Relaxed surfaces of Ag3Au (Pm-3m)

Miller indices refer to the conventional cell with roughly a = 4.1 Å. A slab's termination, or an adsorbate's site, needn't be the most stable one. Unless it was free, the lattice is the bulk crystal's, which may come from another functional.

A (111) slab (12 Ag and 4 Au atoms), relaxed in r2SCAN:
16
Lattice="5.8083 0 0 2.9042 5.0301 0 0 0 21.5137" pbc="T T F"
Au 0 0 7.24
Ag 2.904 0.003 7.207
Ag 1.454 2.514 7.207
Ag 4.354 2.514 7.207
Ag 1.455 0.84 9.58
Ag 4.353 0.84 9.58
Ag 2.904 3.35 9.58
Au 5.808 3.353 9.591
Au 2.904 1.677 11.923
Ag 5.808 1.68 11.934
Ag 4.359 4.19 11.934
Ag 7.257 4.19 11.934
Au 0 0 14.273
Ag 4.359 2.516 14.306
Ag 7.258 2.516 14.306
Ag 5.808 5.027 14.306

A (111) slab with H added as an adsorbate (36 Ag, 12 Au and 1 H atoms), relaxed in r2SCAN with the first 24 atoms held:
49
Lattice="8.7125 5.0301 0 0 10.0603 0 0 0 21.5137" pbc="T T F"
Au 0 0 5.99
Ag 1.454 2.514 5.957
Ag 4.354 2.514 5.957
Ag 0 5.033 5.957
Au 2.904 5.03 5.99
Ag 5.808 5.033 5.957
Ag 1.45 7.544 5.957
Ag 4.359 7.544 5.957
Ag 7.258 7.544 5.957
Ag 2.904 10.063 5.957
Au 5.808 10.06 5.99
Ag 7.263 12.574 5.957
Ag 1.455 0.84 8.33
Ag 2.904 3.35 8.33
Au 0 3.353 8.341
Au 5.808 3.353 8.341
Ag 1.449 5.87 8.33
Ag 4.359 5.87 8.33
Ag 7.257 5.87 8.33
Ag 0 8.38 8.33
Au 2.904 8.384 8.341
Ag 5.808 8.38 8.33
Ag 4.353 10.9 8.33
Ag 7.263 10.9 8.33
Ag 0 1.672 10.667
Au 2.891 1.677 10.693
Ag 1.446 4.181 10.694
Ag 4.36 4.189 10.678
Au 0 6.7 10.671
Ag 2.908 6.707 10.674
Au 5.822 6.707 10.693
Ag 1.444 9.224 10.699
Ag 4.352 9.219 10.678
Ag 7.266 9.211 10.694
Ag 5.805 11.737 10.674
Ag 7.269 14.254 10.699
Au 2.895 5.033 13.03
Ag 1.458 7.546 13.044
Ag 4.35 7.539 13.05
Au 5.818 10.063 13.03
Ag 4.362 12.569 13.05
Ag 7.255 12.576 13.044
Ag 1.465 2.536 13.092
Ag 0 5.043 13.058
Ag 5.782 5.012 13.053
Ag 7.247 7.566 13.092
Au 0 10.023 13.096
Ag 2.931 10.042 13.053
H 0 1.481 13.981

A (111) slab with H added as an adsorbate (36 Ag, 12 Au and 1 H atoms), relaxed in r2SCAN with the first 24 atoms held:
49
Lattice="8.7125 5.0301 0 0 10.0603 0 0 0 21.5137" pbc="T T F"
Au 0 0 5.99
Ag 1.454 2.514 5.957
Ag 4.354 2.514 5.957
Ag 0 5.033 5.957
Au 2.904 5.03 5.99
Ag 5.808 5.033 5.957
Ag 1.45 7.544 5.957
Ag 4.359 7.544 5.957
Ag 7.258 7.544 5.957
Ag 2.904 10.063 5.957
Au 5.808 10.06 5.99
Ag 7.263 12.574 5.957
Ag 1.455 0.84 8.33
Ag 2.904 3.35 8.33
Au 0 3.353 8.341
Au 5.808 3.353 8.341
Ag 1.449 5.87 8.33
Ag 4.359 5.87 8.33
Ag 7.257 5.87 8.33
Ag 0 8.38 8.33
Au 2.904 8.384 8.341
Ag 5.808 8.38 8.33
Ag 4.353 10.9 8.33
Ag 7.263 10.9 8.33
Ag 0 1.661 10.709
Ag 1.449 4.194 10.676
Ag 4.356 4.19 10.683
Ag 7.259 4.193 10.682
Au 0 6.716 10.68
Ag 2.894 6.72 10.699
Au 5.806 6.705 10.678
Ag 1.453 9.224 10.682
Ag 4.357 9.22 10.683
Ag 7.264 9.224 10.676
Au 2.906 11.735 10.678
Ag 5.819 11.75 10.699
Ag 1.455 2.521 13.048
Ag 0 5.012 13.046
Au 2.895 5.024 13.036
Ag 5.785 5.033 13.041
Ag 7.258 7.551 13.048
Ag 2.927 10.063 13.041
Au 5.817 10.054 13.036
Au 0 0.054 13.092
Ag 4.359 2.522 13.055
Ag 1.476 7.518 13.104
Ag 4.353 7.552 13.055
Ag 7.237 12.548 13.104
H 0 8.585 13.953

A (111) slab with H added as an adsorbate (36 Ag, 12 Au and 1 H atoms), relaxed in r2SCAN with the first 24 atoms held:
49
Lattice="8.7125 5.0301 0 0 10.0603 0 0 0 21.5137" pbc="T T F"
Au 0 0 5.99
Ag 1.454 2.514 5.957
Ag 4.354 2.514 5.957
Ag 0 5.033 5.957
Au 2.904 5.03 5.99
Ag 5.808 5.033 5.957
Ag 1.45 7.544 5.957
Ag 4.359 7.544 5.957
Ag 7.258 7.544 5.957
Ag 2.904 10.063 5.957
Au 5.808 10.06 5.99
Ag 7.263 12.574 5.957
Ag 1.455 0.84 8.33
Ag 2.904 3.35 8.33
Au 0 3.353 8.341
Au 5.808 3.353 8.341
Ag 1.449 5.87 8.33
Ag 4.359 5.87 8.33
Ag 7.257 5.87 8.33
Ag 0 8.38 8.33
Au 2.904 8.384 8.341
Ag 5.808 8.38 8.33
Ag 4.353 10.9 8.33
Ag 7.263 10.9 8.33
Ag 0 1.653 10.705
Au 2.901 1.674 10.688
Ag 1.447 4.186 10.686
Ag 4.362 4.189 10.688
Ag 7.274 4.2 10.696
Au 0 6.712 10.69
Ag 2.902 6.713 10.689
Au 5.812 6.704 10.688
Ag 1.438 9.23 10.696
Ag 4.351 9.219 10.688
Ag 7.266 9.216 10.686
Ag 5.811 11.744 10.689
Au 2.904 5.03 13.039
Au 5.809 10.06 13.039
Ag 1.459 2.531 13.055
Ag 4.362 2.519 13.058
Ag 0 5.021 13.057
Ag 5.789 5.028 13.055
Ag 1.465 7.529 13.059
Ag 4.35 7.549 13.058
Ag 7.254 7.562 13.055
Au 0 10.054 13.068
Ag 2.923 10.058 13.055
Ag 7.248 12.559 13.059
H 0 9.919 14.667
